Relaxed point defects in YScN2 (R-3m)

Each is one defect in a periodic cell, named by the atoms that it adds and removes. Nearby atoms may have rearranged, and its site needn't be the most stable one. Unless it was free, the lattice is the bulk crystal's, which may come from another functional.

N in place of one Y atom (N31Sc15Y14, charge -3, atomic moments summing to 0.7 μB), loosely relaxed in r2SCAN:
60
Lattice="-3.326 -7.6812 5.4293 -8.3151 0.9601 5.4293 -8.3151 -0.9601 -5.4293" pbc="T T T"
Sc -9.931 -1.924 -2.742
Sc -6.7 -1.906 -2.747
N -9.97 -3.819 -1.413
N -11.66 -0.976 -1.379
N -8.307 -0.967 -1.42
N -4.971 -0.968 -1.376
Y -10.047 -5.875 0.018
Y -11.658 -2.9 -0.004
Y -8.333 -2.918 0.026
Y -4.99 -2.89 -0.012
Y -13.428 -0.022 0.029
Y -10.006 -0.016 0.02
Y -6.63 -0.026 0.002
Y -3.192 -0.018 0.004
Y -13.306 -5.819 0.074
N -11.644 -4.853 1.436
N -14.95 -4.821 1.437
N -5.025 -4.778 1.39
N -13.365 -1.958 1.426
N -9.998 -1.97 1.402
N -6.643 -1.952 1.405
N -3.274 -1.901 1.4
N -8.332 -4.823 1.455
N -16.639 -2.047 1.546
N -9.861 -7.665 1.627
N -13.415 -7.626 1.607
Sc -11.652 -6.825 2.681
Sc -8.321 -6.757 2.733
Sc -9.987 -3.871 2.729
Sc -6.628 -3.852 2.721
Sc -16.652 -3.832 2.731
Sc -13.332 -3.85 2.741
Sc -3.32 -3.752 2.672
Sc -11.64 -0.973 2.722
Sc -4.989 -0.97 2.727
Sc -14.957 -6.761 2.751
Sc -8.312 -0.919 2.786
N -3.338 -5.446 3.757
N -10.112 -0.164 3.883
N -6.535 -0.118 3.871
N -16.711 -5.806 4.036
N -6.576 -5.773 4.034
N -14.969 -2.929 4.017
N -11.658 -2.941 3.987
N -8.307 -2.894 3.999
N -4.99 -2.888 3.99
N -13.332 -5.773 4.054
N -9.96 -5.749 4.052
N -3.34 -6.555 4.508
Y -11.636 -4.807 5.443
Y -9.915 -1.862 5.428
Y -6.7 -1.868 5.442
Y -14.974 -4.832 5.471
Y -8.307 -4.812 5.455
N -9.966 -3.846 6.832
N -14.983 -6.756 6.858
N -11.644 -6.739 6.91
N -8.322 -6.727 6.864
Sc -9.935 -5.855 8.173
Sc -13.241 -5.814 8.228

N in place of one Sc atom (N31Sc14Y15, charge +2), loosely relaxed in r2SCAN:
60
Lattice="-3.326 -7.6812 5.4293 -8.3151 0.9601 5.4293 -8.3151 -0.9601 -5.4293" pbc="T T T"
Sc -9.98 -1.915 -2.752
Sc -6.657 -1.926 -2.758
N -9.99 -3.835 -1.434
N -11.598 -0.968 -1.398
N -8.312 -0.995 -1.416
N -5.024 -0.955 -1.406
Y -8.323 -3.023 -0.229
Y -11.709 -2.93 -0.075
Y -4.922 -2.908 -0.065
Y -9.989 -5.807 -0.025
Y -3.353 0.007 0.065
N -14.956 -4.806 1.447
N -11.613 -4.767 1.429
N -8.322 -4.796 1.435
N -5.021 -4.73 1.415
N -16.626 -1.918 1.397
N -13.244 -1.928 1.437
N -3.382 -1.911 1.441
N -13.296 -7.669 1.455
N -9.977 -7.678 1.455
N -8.323 -1.387 1.634
N -9.494 -1.824 1.653
N -7.156 -1.804 1.693
Sc -16.638 -3.898 2.642
Sc -11.649 -6.754 2.682
Sc -8.341 -6.751 2.731
Sc -14.931 -6.669 2.741
Sc -13.27 -3.807 2.66
Sc -3.355 -3.84 2.667
Sc -9.912 -3.98 2.791
Sc -6.702 -4 2.799
Sc -11.686 -0.838 2.813
Sc -4.933 -0.837 2.817
N -13.299 -5.777 4.012
N -9.981 -5.795 4.004
N -6.66 -5.753 4.003
N -3.334 -5.78 3.999
N -16.596 -5.724 3.996
N -14.944 -2.861 4.003
N -4.993 -2.856 3.999
N -11.64 -2.84 3.988
N -8.323 -3.102 4.058
N -10.158 0.08 4.073
N -6.476 0.088 4.075
Y -9.937 -1.903 5.343
Y -6.691 -1.902 5.325
Y -8.32 0.907 5.34
Y -13.273 -7.616 5.398
Y -10.019 -7.62 5.411
Y -14.953 -4.805 5.432
Y -11.64 -4.77 5.432
Y -4.988 -4.831 5.438
Y -16.599 -7.661 5.469
Y -8.313 -4.826 5.499
N -11.643 -6.587 6.779
N -8.371 -6.766 6.895
N -14.927 -6.743 6.894
N -9.984 -3.813 6.867
Sc -13.298 -5.837 8.187
Sc -9.99 -5.813 8.177

N in place of one Sc atom (N31Sc14Y15, charge -2, atomic moments summing to 1.4 μB), loosely relaxed in r2SCAN:
60
Lattice="-3.326 -7.6812 5.4293 -8.3151 0.9601 5.4293 -8.3151 -0.9601 -5.4293" pbc="T T T"
Sc -9.982 -1.917 -2.709
Sc -6.652 -1.928 -2.728
N -9.985 -3.86 -1.466
N -11.629 -0.955 -1.454
N -5.05 -0.956 -1.462
N -8.344 -0.987 -1.428
Y -4.977 -2.898 -0.059
Y -9.99 -5.758 -0.007
Y -11.671 -2.893 -0.021
Y -0.076 -0.012 -0.026
Y -8.325 -2.845 0.07
Y -9.934 -0.027 0.071
Y -6.707 -0.032 0.071
N -10.122 -2.005 1.322
N -6.499 -2.019 1.319
N -13.326 -7.696 1.422
N -9.997 -7.685 1.409
N -14.98 -4.813 1.407
N -11.696 -4.849 1.388
N -8.332 -4.796 1.408
N -4.994 -4.802 1.402
N -16.641 -1.913 1.387
N -13.363 -1.942 1.396
N -3.329 -1.941 1.435
Sc -4.971 -1.047 2.629
Sc -14.978 -6.744 2.735
Sc -11.646 -6.716 2.708
Sc -8.361 -6.73 2.74
Sc -13.337 -3.855 2.668
Sc -16.654 -3.833 2.719
Sc -9.945 -3.786 2.696
Sc -6.686 -3.806 2.701
Sc -3.324 -3.834 2.653
Sc -11.574 -0.961 2.707
N -7.507 -0.485 3.581
N -11.609 -2.86 3.93
N -13.324 -5.76 3.966
N -10.008 -5.818 3.963
N -6.682 -5.781 3.986
N -3.332 -5.79 3.984
N -16.625 -5.738 3.997
N -14.976 -2.893 3.958
N -5.043 -2.888 3.961
N -8.363 -3.113 4.065
N -10.197 0.081 4.07
N -6.456 0.113 4.076
Y -9.936 -1.897 5.304
Y -6.708 -7.677 5.417
Y -14.965 -4.787 5.428
Y -11.654 -4.775 5.366
Y -8.337 -4.848 5.424
Y -5.019 -4.824 5.396
Y -6.706 -1.974 5.4
Y -16.574 -7.658 5.48
N -14.944 -6.722 6.849
N -11.64 -6.527 6.756
N -8.386 -6.758 6.902
N -9.992 -3.83 6.865
Sc -13.298 -5.804 8.131
Sc -10.05 -5.699 8.059

N in place of one Sc atom (N31Sc14Y15, charge -4), loosely relaxed in r2SCAN:
60
Lattice="-3.326 -7.6812 5.4293 -8.3151 0.9601 5.4293 -8.3151 -0.9601 -5.4293" pbc="T T T"
Sc -9.969 -1.907 -2.718
Sc -6.613 -1.933 -2.709
N -9.97 -3.874 -1.474
N -11.611 -0.943 -1.455
N -8.31 -0.969 -1.387
N -4.998 -0.932 -1.43
Y -11.726 -2.93 -0.098
Y -9.958 -5.747 0.007
Y -4.932 -2.874 -0.024
Y -13.26 0.004 0.025
Y -3.338 0.002 0.021
Y -8.316 -2.81 0.111
Y -9.922 -0.036 0.08
Y -6.695 -0.025 0.12
N -10.313 -2.128 1.166
N -11.686 -4.879 1.412
N -8.306 -4.763 1.43
N -4.948 -4.783 1.406
N -6.409 -1.99 1.351
N -16.601 -1.894 1.437
N -13.357 -1.933 1.442
N -3.259 -1.933 1.436
N -13.301 -7.675 1.474
N -9.951 -7.659 1.458
N -14.934 -4.808 1.457
N -9.343 -1.53 1.919
Sc -11.611 -6.706 2.713
Sc -16.639 -3.831 2.729
Sc -13.323 -3.843 2.677
Sc -9.9 -3.768 2.712
Sc -6.654 -3.773 2.724
Sc -3.279 -3.835 2.662
Sc -11.499 -0.979 2.685
Sc -5.054 -0.955 2.709
Sc -14.932 -6.738 2.756
Sc -8.32 -6.739 2.773
N -11.535 -2.837 3.932
N -9.962 -5.778 3.987
N -6.661 -5.78 4.007
N -3.299 -5.759 4.016
N -16.578 -5.715 4.043
N -13.283 -5.747 4.016
N -14.935 -2.87 4
N -5.046 -2.915 3.957
N -8.246 -3.058 4.149
N -6.496 0.095 4.105
N -10.061 0.163 4.166
Y -9.894 -1.87 5.323
Y -11.617 -4.768 5.408
Y -4.999 -4.831 5.413
Y -6.688 -1.901 5.356
Y -8.301 0.929 5.37
Y -14.934 -4.78 5.456
Y -8.314 -4.827 5.465
N -11.558 -6.472 6.806
N -14.888 -6.72 6.883
N -8.336 -6.733 6.922
N -9.939 -3.779 6.869
Sc -10.005 -5.814 8.149
Sc -13.241 -5.829 8.156

N in place of one Sc atom (N31Sc14Y15, charge +1, atomic moments summing to 0.8 μB), loosely relaxed in r2SCAN:
60
Lattice="-3.326 -7.6812 5.4293 -8.3151 0.9601 5.4293 -8.3151 -0.9601 -5.4293" pbc="T T T"
Sc -6.662 -1.921 -2.756
Sc -9.977 -1.907 -2.747
N -8.314 -1.007 -1.455
N -10.007 -3.845 -1.436
N -11.594 -0.96 -1.396
N -5.023 -0.954 -1.404
Y -8.317 -3.064 -0.241
Y -9.996 -5.81 -0.009
Y -11.68 -2.907 -0.04
Y -4.952 -2.888 -0.042
N -8.317 -4.851 1.437
N -11.618 -4.764 1.435
N -5.027 -4.712 1.423
N -16.622 -1.916 1.394
N -13.251 -1.929 1.441
N -3.379 -1.908 1.448
N -13.299 -7.667 1.461
N -9.976 -7.682 1.457
N -14.958 -4.809 1.454
N -8.336 -1.367 1.48
N -9.524 -1.945 1.574
N -7.151 -1.918 1.624
Sc -16.638 -3.913 2.639
Sc -11.643 -6.75 2.702
Sc -8.356 -6.742 2.741
Sc -13.274 -3.8 2.668
Sc -3.354 -3.815 2.677
Sc -14.915 -6.674 2.755
Sc -6.723 -3.966 2.778
Sc -9.889 -3.939 2.765
Sc -11.67 -0.839 2.815
Sc -4.942 -0.838 2.826
N -13.294 -5.786 4.018
N -9.981 -5.804 4.006
N -3.335 -5.772 4.013
N -16.594 -5.719 4.006
N -6.661 -5.75 4.014
N -14.923 -2.873 3.991
N -11.648 -2.824 3.986
N -4.978 -2.85 4.005
N -8.333 -3.096 4.077
N -10.146 0.095 4.07
N -6.486 0.094 4.08
Y -9.934 -1.897 5.337
Y -6.689 -1.907 5.316
Y -8.32 0.913 5.341
Y -14.938 -4.823 5.443
Y -4.993 -4.817 5.437
Y -11.63 -4.746 5.411
Y -16.592 -7.668 5.478
Y -13.227 -7.65 5.462
Y -6.685 -7.665 5.494
Y -10.06 -7.648 5.472
Y -8.32 -4.84 5.489
N -11.641 -6.471 6.805
N -14.907 -6.751 6.894
N -8.385 -6.776 6.906
N -9.974 -3.798 6.873
Sc -13.303 -5.804 8.192
Sc -9.997 -5.794 8.182

N in place of one Sc atom (N31Sc14Y15, charge -1, atomic moments summing to 0.7 μB), loosely relaxed in r2SCAN:
60
Lattice="-3.326 -7.6812 5.4293 -8.3151 0.9601 5.4293 -8.3151 -0.9601 -5.4293" pbc="T T T"
Sc -9.979 -1.931 -2.699
Sc -6.651 -1.927 -2.729
N -9.982 -3.851 -1.461
N -11.679 -0.964 -1.452
N -5.024 -0.959 -1.452
N -8.344 -0.979 -1.422
Y -4.982 -2.901 -0.065
Y -9.991 -5.76 -0.003
Y -11.677 -2.894 -0.022
Y -8.336 -2.85 0.064
Y -9.946 -0.021 0.072
Y -6.704 -0.018 0.074
N -10.12 -2.001 1.335
N -13.326 -7.694 1.431
N -9.998 -7.697 1.397
N -14.977 -4.807 1.417
N -11.692 -4.839 1.402
N -8.329 -4.792 1.419
N -5 -4.796 1.404
N -6.492 -1.99 1.359
N -16.642 -1.91 1.387
N -13.358 -1.937 1.396
N -3.327 -1.939 1.426
Sc -4.904 -1.074 2.608
Sc -14.998 -6.745 2.739
Sc -11.66 -6.701 2.729
Sc -8.349 -6.728 2.745
Sc -13.335 -3.855 2.676
Sc -16.651 -3.832 2.721
Sc -9.952 -3.796 2.691
Sc -6.68 -3.822 2.706
Sc -3.331 -3.845 2.661
Sc -11.576 -0.978 2.69
N -7.402 -0.548 3.33
N -11.613 -2.85 3.938
N -16.641 -5.755 3.997
N -13.326 -5.758 3.974
N -10.003 -5.811 3.969
N -6.68 -5.78 3.991
N -3.333 -5.784 3.983
N -14.982 -2.886 3.971
N -5.036 -2.889 3.971
N -6.587 0.057 4.015
N -8.346 -3.091 4.08
N -10.099 0.09 4.082
Y -9.941 -1.903 5.326
Y -6.702 -7.681 5.408
Y -14.969 -4.785 5.428
Y -11.66 -4.772 5.367
Y -8.343 -4.846 5.43
Y -5.023 -4.818 5.409
Y -6.713 -1.998 5.417
Y -16.59 -7.661 5.49
Y -3.436 -7.652 5.471
N -14.969 -6.734 6.841
N -11.651 -6.522 6.756
N -8.374 -6.755 6.909
N -9.995 -3.824 6.865
Sc -10.045 -5.656 8.049
Sc -13.287 -5.789 8.134

N in place of one Sc atom (N31Sc14Y15, charge -3, atomic moments summing to 0.7 μB), loosely relaxed in r2SCAN:
60
Lattice="-3.326 -7.6812 5.4293 -8.3151 0.9601 5.4293 -8.3151 -0.9601 -5.4293" pbc="T T T"
Sc -9.968 -1.91 -2.717
Sc -6.636 -1.925 -2.727
N -4.983 -0.944 -1.451
N -9.965 -3.857 -1.443
N -8.306 -0.976 -1.394
N -11.606 -0.942 -1.448
Y -11.708 -2.917 -0.087
Y -9.964 -5.756 0.005
Y -8.246 -2.858 0.03
Y -4.926 -2.882 -0.004
Y -3.337 0.007 0.042
Y -9.914 -0.026 0.081
Y -6.692 -0.023 0.112
N -10.254 -2.094 1.222
N -6.452 -2.002 1.331
N -11.678 -4.86 1.415
N -8.304 -4.767 1.431
N -4.948 -4.786 1.417
N -16.598 -1.892 1.425
N -13.325 -1.926 1.449
N -3.268 -1.936 1.442
N -13.303 -7.683 1.461
N -9.965 -7.665 1.451
N -14.938 -4.804 1.46
N -9.274 -1.541 1.93
Sc -11.611 -6.702 2.704
Sc -16.627 -3.856 2.715
Sc -13.309 -3.84 2.68
Sc -9.896 -3.779 2.72
Sc -6.655 -3.779 2.732
Sc -3.279 -3.838 2.666
Sc -5.051 -0.947 2.719
Sc -14.929 -6.731 2.758
Sc -8.321 -6.71 2.761
Sc -11.64 -0.899 2.762
N -11.548 -2.83 3.934
N -13.281 -5.752 4.012
N -9.959 -5.783 3.983
N -6.661 -5.773 4.009
N -3.308 -5.765 4.015
N -16.575 -5.716 4.039
N -14.943 -2.871 4.004
N -5.026 -2.898 3.974
N -8.25 -3.058 4.148
N -10.111 0.118 4.114
N -6.499 0.088 4.098
Y -9.908 -1.885 5.337
Y -16.593 -7.676 5.445
Y -11.613 -4.771 5.402
Y -4.994 -4.823 5.418
Y -6.69 -1.907 5.355
Y -8.301 0.922 5.353
Y -14.927 -4.795 5.45
Y -8.314 -4.827 5.465
N -11.565 -6.477 6.799
N -14.895 -6.719 6.883
N -8.341 -6.741 6.916
N -9.94 -3.782 6.879
Sc -10.015 -5.815 8.146
Sc -13.253 -5.81 8.152

Y in place of one N atom (N29Sc15Y16, charge +4), loosely relaxed in r2SCAN:
60
Lattice="-3.326 -7.6812 5.4293 -8.3151 0.9601 5.4293 -8.3151 -0.9601 -5.4293" pbc="T T T"
Y -8.346 -0.959 -3.009
Sc -10.465 -2.212 -2.645
N -10.018 -3.862 -1.39
N -11.678 -0.984 -1.405
N -4.946 -0.968 -1.416
Y -13.326 -5.763 0.019
Y -9.974 -5.761 0.008
Y -3.333 0.002 0.01
Y -11.643 -2.878 0.058
Y -8.313 -2.926 0.054
Y -4.991 -2.912 0.074
N -8.306 -4.773 1.435
N -11.646 -4.73 1.439
N -13.243 -1.951 1.45
N -6.671 -1.905 1.445
N -13.339 -7.695 1.464
N -9.982 -7.673 1.498
N -14.968 -4.797 1.47
N -4.999 -4.818 1.476
N -3.422 -1.971 1.454
N -16.658 -1.923 1.484
N -9.946 -1.903 1.451
Sc -14.964 -6.719 2.732
Sc -16.634 -3.854 2.735
Sc -8.295 -0.969 2.664
Sc -5.112 -0.979 2.748
Sc -8.311 -6.713 2.757
Sc -11.573 -6.176 2.799
Sc -13.323 -3.853 2.758
Sc -6.658 -3.86 2.761
Sc -3.406 -3.948 2.763
Sc -9.896 -3.724 2.768
Sc -14.493 -1.183 2.792
Sc -11.522 -0.966 2.759
N -16.628 -5.767 4.023
N -6.66 -5.775 4.009
N -3.332 -5.752 3.995
N -13.276 -5.723 4.007
N -9.956 -5.713 4.019
N -14.924 -2.883 4.007
N -11.607 -2.865 4.029
N -8.316 -2.873 4.021
N -5.023 -2.9 4.033
N -9.992 -0.006 3.987
N -6.645 -0.012 3.993
Y -16.629 -7.675 5.428
Y -9.98 -1.931 5.449
Y -6.658 -1.931 5.438
Y -13.324 -7.647 5.487
Y -9.942 -7.647 5.497
Y -14.984 -4.808 5.457
Y -11.629 -4.77 5.517
Y -8.291 -4.783 5.462
N -14.946 -6.726 6.854
N -11.638 -6.731 6.856
N -8.335 -6.724 6.864
N -9.964 -3.84 6.902
Sc -13.359 -5.748 8.127
Sc -9.93 -5.723 8.121
Y -11.65 -6.729 10.56

Y in place of one N atom (N29Sc15Y16, charge +6), loosely relaxed in r2SCAN:
60
Lattice="-3.326 -7.6812 5.4293 -8.3151 0.9601 5.4293 -8.3151 -0.9601 -5.4293" pbc="T T T"
Sc -10.514 -2.231 -2.759
Y -8.377 -0.988 -2.732
N -9.956 -3.802 -1.417
N -11.616 -0.962 -1.438
N -4.983 -0.969 -1.432
Y -9.981 -5.763 -0.041
Y -11.621 -2.87 0.001
Y -5.013 -2.92 0.026
Y -8.306 -3.003 0.133
N -8.31 -4.793 1.419
N -11.639 -4.702 1.39
N -13.208 -1.962 1.403
N -3.467 -1.99 1.408
N -9.936 -1.895 1.432
N -6.684 -1.891 1.417
N -13.256 -7.75 1.517
N -14.953 -4.799 1.453
N -5 -4.826 1.46
N -16.657 -1.825 1.522
N -10.066 -7.719 1.57
Sc -14.925 -6.716 2.729
Sc -11.566 -6.156 2.688
Sc -3.422 -3.963 2.708
Sc -16.63 -3.817 2.723
Sc -13.311 -3.848 2.715
Sc -14.459 -1.179 2.673
Sc -11.518 -0.981 2.745
Sc -8.3 -0.952 2.673
Sc -5.127 -1 2.724
Sc -8.351 -6.73 2.761
Sc -6.655 -3.875 2.752
Sc -9.905 -3.721 2.759
N -16.624 -5.763 4.014
N -13.247 -5.773 3.976
N -9.976 -5.75 3.995
N -6.662 -5.779 3.994
N -3.323 -5.747 3.989
N -11.606 -2.866 3.997
N -8.323 -2.881 4.015
N -5.03 -2.901 4.008
N -14.959 -2.831 3.968
N -9.995 -0.001 3.991
N -6.636 -0.01 3.998
Y -16.632 -7.679 5.377
Y -6.65 -7.678 5.404
Y -14.976 -4.808 5.437
Y -5.004 -4.8 5.418
Y -9.983 -1.939 5.425
Y -6.657 -1.934 5.404
Y -11.631 -4.787 5.485
Y -8.292 -4.773 5.463
Y -13.397 -7.605 5.562
Y -9.871 -7.6 5.559
N -14.953 -6.716 6.843
N -11.636 -6.749 6.83
N -8.328 -6.726 6.859
N -9.971 -3.83 6.888
Sc -13.36 -5.75 8.137
Sc -9.938 -5.708 8.125
Y -11.653 -6.731 10.627

Y in place of one N atom (N29Sc15Y16, charge +5, atomic moments summing to 0.6 μB), loosely relaxed in r2SCAN:
60
Lattice="-3.326 -7.6812 5.4293 -8.3151 0.9601 5.4293 -8.3151 -0.9601 -5.4293" pbc="T T T"
Y -8.361 -0.964 -2.852
Sc -10.495 -2.231 -2.703
N -9.991 -3.834 -1.399
N -11.645 -0.978 -1.416
N -4.966 -0.972 -1.42
Y -9.978 -5.762 -0.009
Y -11.631 -2.875 0.036
Y -8.308 -2.954 0.091
Y -5.004 -2.919 0.053
N -8.306 -4.782 1.431
N -11.641 -4.711 1.418
N -13.222 -1.956 1.43
N -3.448 -1.982 1.434
N -9.94 -1.899 1.45
N -6.676 -1.901 1.441
N -13.3 -7.722 1.494
N -10.026 -7.697 1.541
N -14.963 -4.799 1.471
N -4.999 -4.822 1.474
N -16.661 -1.87 1.516
Sc -14.955 -6.723 2.735
Sc -11.567 -6.151 2.745
Sc -3.417 -3.962 2.745
Sc -13.318 -3.851 2.744
Sc -16.634 -3.84 2.732
Sc -14.468 -1.184 2.731
Sc -8.296 -0.961 2.673
Sc -5.125 -0.987 2.741
Sc -8.32 -6.715 2.761
Sc -6.655 -3.864 2.762
Sc -9.895 -3.72 2.767
Sc -11.516 -0.97 2.755
N -16.627 -5.764 4.029
N -13.259 -5.752 3.991
N -6.66 -5.776 4.01
N -3.331 -5.752 4.004
N -9.966 -5.734 4.011
N -14.94 -2.856 3.99
N -11.606 -2.863 4.02
N -8.318 -2.875 4.022
N -5.025 -2.899 4.03
N -9.992 -0.003 3.997
N -6.641 -0.011 4.007
Y -16.629 -7.674 5.41
Y -6.658 -7.675 5.428
Y -5.01 -4.801 5.442
Y -9.975 -1.937 5.444
Y -6.661 -1.936 5.431
Y -13.348 -7.631 5.525
Y -9.92 -7.634 5.525
Y -14.978 -4.807 5.451
Y -11.631 -4.779 5.505
Y -8.291 -4.777 5.468
N -14.946 -6.721 6.852
N -11.636 -6.736 6.855
N -8.338 -6.727 6.866
N -9.969 -3.839 6.901
Sc -13.363 -5.749 8.137
Sc -9.932 -5.718 8.133
Y -11.652 -6.73 10.604

Sc in place of one N atom (N29Sc16Y15, charge +4), loosely relaxed in r2SCAN:
60
Lattice="-3.326 -7.6812 5.4293 -8.3151 0.9601 5.4293 -8.3151 -0.9601 -5.4293" pbc="T T T"
Sc -8.338 -0.958 -3.137
Sc -10.402 -2.177 -2.625
N -10.021 -3.865 -1.376
N -11.686 -0.987 -1.391
N -4.942 -0.972 -1.403
Y -13.318 -5.764 0.024
Y -9.985 -5.769 0.018
Y -14.972 -2.886 0.014
Y -8.314 -2.931 0.04
Y -13.311 0.001 0.009
Y -3.324 -0.001 0.018
Y -11.653 -2.886 0.068
Y -4.981 -2.908 0.08
N -8.317 -4.782 1.437
N -9.947 -1.905 1.441
N -6.674 -1.906 1.436
N -13.282 -7.715 1.505
N -10.026 -7.708 1.529
N -14.967 -4.798 1.474
N -11.648 -4.753 1.46
N -4.997 -4.814 1.481
N -3.395 -1.956 1.477
N -16.65 -1.865 1.521
N -13.261 -1.942 1.468
Sc -14.964 -6.715 2.744
Sc -16.633 -3.857 2.741
Sc -8.297 -0.983 2.65
Sc -5.092 -0.977 2.747
Sc -8.315 -6.714 2.762
Sc -11.597 -6.242 2.813
Sc -6.658 -3.855 2.757
Sc -3.397 -3.932 2.767
Sc -13.317 -3.85 2.767
Sc -9.907 -3.743 2.77
Sc -14.549 -1.161 2.809
Sc -11.541 -0.969 2.762
N -16.629 -5.767 4.024
N -6.658 -5.777 4.015
N -13.283 -5.717 4.017
N -9.96 -5.714 4.02
N -3.329 -5.749 3.992
N -14.921 -2.885 4.019
N -11.6 -2.858 4.039
N -8.313 -2.869 4.024
N -5.03 -2.903 4.042
N -9.995 -0.006 3.986
N -6.637 -0.011 3.987
Y -13.328 -7.65 5.472
Y -9.94 -7.645 5.484
Y -14.984 -4.807 5.462
Y -11.63 -4.771 5.515
Y -8.292 -4.782 5.461
Y -9.974 -1.924 5.453
N -11.637 -6.737 6.845
N -14.951 -6.726 6.853
N -8.326 -6.724 6.864
N -9.958 -3.831 6.905
Sc -13.37 -5.747 8.115
Sc -9.922 -5.723 8.114
Y -11.647 -6.73 10.526

Sc in place of one N atom (N29Sc16Y15, charge +6), loosely relaxed in r2SCAN:
60
Lattice="-3.326 -7.6812 5.4293 -8.3151 0.9601 5.4293 -8.3151 -0.9601 -5.4293" pbc="T T T"
Sc -8.348 -0.962 -2.955
Sc -10.452 -2.2 -2.721
N -9.974 -3.821 -1.395
N -11.631 -0.968 -1.413
N -4.982 -0.97 -1.414
Y -9.983 -5.766 -0.016
Y -11.63 -2.875 0.027
Y -8.31 -2.995 0.127
Y -5 -2.912 0.054
N -8.316 -4.79 1.434
N -11.643 -4.718 1.428
N -13.231 -1.956 1.44
N -3.432 -1.972 1.449
N -9.942 -1.903 1.445
N -6.68 -1.903 1.433
N -13.225 -7.75 1.547
N -14.959 -4.804 1.472
N -4.999 -4.818 1.476
N -10.084 -7.73 1.582
N -16.646 -1.792 1.562
Sc -11.59 -6.193 2.724
Sc -3.409 -3.946 2.731
Sc -16.629 -3.831 2.747
Sc -13.31 -3.844 2.74
Sc -14.506 -1.178 2.714
Sc -8.298 -0.965 2.673
Sc -5.109 -0.995 2.745
Sc -14.934 -6.714 2.752
Sc -8.347 -6.728 2.784
Sc -6.657 -3.869 2.766
Sc -9.915 -3.733 2.774
Sc -11.532 -0.981 2.764
N -16.625 -5.766 4.025
N -13.261 -5.761 4.002
N -9.98 -5.756 4.012
N -6.663 -5.785 4.01
N -3.325 -5.743 3.999
N -11.604 -2.863 4.022
N -8.322 -2.877 4.03
N -5.029 -2.902 4.032
N -14.951 -2.847 3.998
N -9.998 -0.003 4
N -6.632 -0.014 4.006
Y -16.637 -7.679 5.399
Y -6.649 -7.681 5.421
Y -5.007 -4.796 5.433
Y -9.985 -1.939 5.439
Y -6.652 -1.937 5.419
Y -14.981 -4.807 5.457
Y -11.63 -4.783 5.505
Y -8.291 -4.773 5.471
Y -13.387 -7.618 5.557
Y -9.88 -7.617 5.563
N -11.637 -6.749 6.84
N -14.952 -6.722 6.853
N -8.327 -6.727 6.87
N -9.961 -3.827 6.905
Sc -13.364 -5.744 8.139
Sc -9.931 -5.71 8.134
Y -11.648 -6.73 10.586

One N vacancy (N63Sc32Y32, charge +3), relaxed in r2SCAN:
127
Lattice="-6.6521 -3.8406 10.8586 0 7.6812 10.8586 -6.6521 3.8406 -10.8586" pbc="T T T"
Y -6.655 3.841 -10.804
Y -3.331 1.921 -5.42
N -8.302 2.89 -4.013
N -5.012 2.892 -4.017
N -6.656 5.738 -4.017
Sc -8.337 0.953 -2.688
Sc -4.973 0.951 -2.689
Sc -6.656 3.84 -2.698
Sc -3.312 3.828 -2.687
Sc -4.994 6.742 -2.687
N -9.98 1.921 -1.429
N -6.655 1.919 -1.429
N -3.333 1.921 -1.43
N -8.32 4.802 -1.429
N -4.992 4.801 -1.429
N -6.656 7.678 -1.429
Y -9.972 0.008 -0.017
Y -6.656 0.009 0.004
Y -3.34 0.008 -0.018
Y -8.316 2.882 0.017
Y -4.997 2.883 0.016
Y -1.68 2.885 -0.019
Y -9.973 5.755 0.004
Y -6.656 5.755 0.017
Y -3.339 5.755 0.004
Y -4.995 8.628 -0.019
N -8.32 0.952 1.44
N -4.989 0.954 1.44
N -9.989 3.843 1.44
N -6.657 3.839 1.446
N -3.323 3.841 1.441
N -8.322 6.728 1.44
N -4.989 6.726 1.441
N -11.664 0.95 1.49
N -1.645 0.949 1.493
N -6.654 9.627 1.494
Sc -10.009 1.904 2.728
Sc -6.657 1.926 2.716
Sc -3.31 1.908 2.727
Sc -8.314 4.796 2.716
Sc -4.998 4.797 2.715
Sc -1.685 4.838 2.716
Sc -3.306 7.646 2.717
Sc -6.656 7.703 2.727
N -10.031 -0.009 4.004
N -6.656 -0.009 3.998
N -3.281 -0.011 4.004
N -11.678 2.841 4.003
N -1.633 2.842 4.004
N -8.323 2.878 4.008
N -4.986 2.878 4.008
N -9.989 5.764 3.998
N -6.655 5.768 4.008
N -3.323 5.765 3.998
N -8.303 8.689 4.005
N -5.008 8.69 4.004
Y -3.329 -1.92 5.438
Y -8.3 0.958 5.428
Y -5.011 0.958 5.427
Y -6.656 3.84 5.423
Y -0.004 3.838 5.438
Y -9.974 3.857 5.428
Y -3.336 3.858 5.427
Y -8.33 6.707 5.427
Y -4.981 6.707 5.427
Y -1.659 6.725 5.443
Y -1.757 1.012 5.549
Y -11.553 1.013 5.551
Y -6.656 9.496 5.55
N -3.312 1.911 6.848
N -6.654 7.701 6.848
N -8.319 -0.956 6.87
N -4.993 -0.955 6.87
N -9.998 1.91 6.851
N -6.655 1.919 6.863
N -11.641 4.798 6.869
N -8.319 4.802 6.863
N -4.991 4.802 6.863
N -1.67 4.798 6.87
N -9.978 7.678 6.87
N -3.333 7.679 6.87
Sc -6.655 -0.01 8.143
Sc -8.309 2.886 8.147
Sc -5.003 2.886 8.148
Sc -6.657 5.749 8.148
Sc -9.99 5.766 8.144
Sc -3.322 5.765 8.144
Sc -3.345 -0.013 8.17
Sc -1.665 2.902 8.17
Sc -0.004 5.774 8.153
Sc -1.654 8.634 8.152
N -6.656 -1.919 9.441
N -8.324 0.958 9.428
N -4.989 0.96 9.426
N -9.986 3.837 9.428
N -6.656 3.84 9.423
N -3.326 3.838 9.427
N -11.644 6.72 9.441
N -8.318 6.724 9.427
N -4.992 6.725 9.426
N -1.666 6.721 9.441
Y -4.98 -0.956 10.841
Y -1.664 4.787 10.841
Y -6.656 1.923 10.853
Y -8.316 4.799 10.853
Y -4.996 4.799 10.853
N -6.657 0 12.296
N -8.322 2.879 12.299
N -4.99 2.879 12.299
N -9.982 5.759 12.296
N -6.656 5.763 12.298
N -3.33 5.76 12.295
Sc -6.656 -1.712 13.486
Sc -11.466 6.615 13.486
Sc -1.848 6.616 13.485
Sc -4.974 0.997 13.574
Sc -6.656 3.841 13.589
Sc -3.353 3.806 13.574
Sc -8.278 6.719 13.574
Sc -5.034 6.719 13.575
N -6.656 1.922 14.858
N -8.317 4.799 14.858
N -4.995 4.8 14.857
Y -5 2.884 16.302
Y -6.656 5.752 16.302
N -6.656 3.84 17.737
Sc -5.004 4.794 19.011
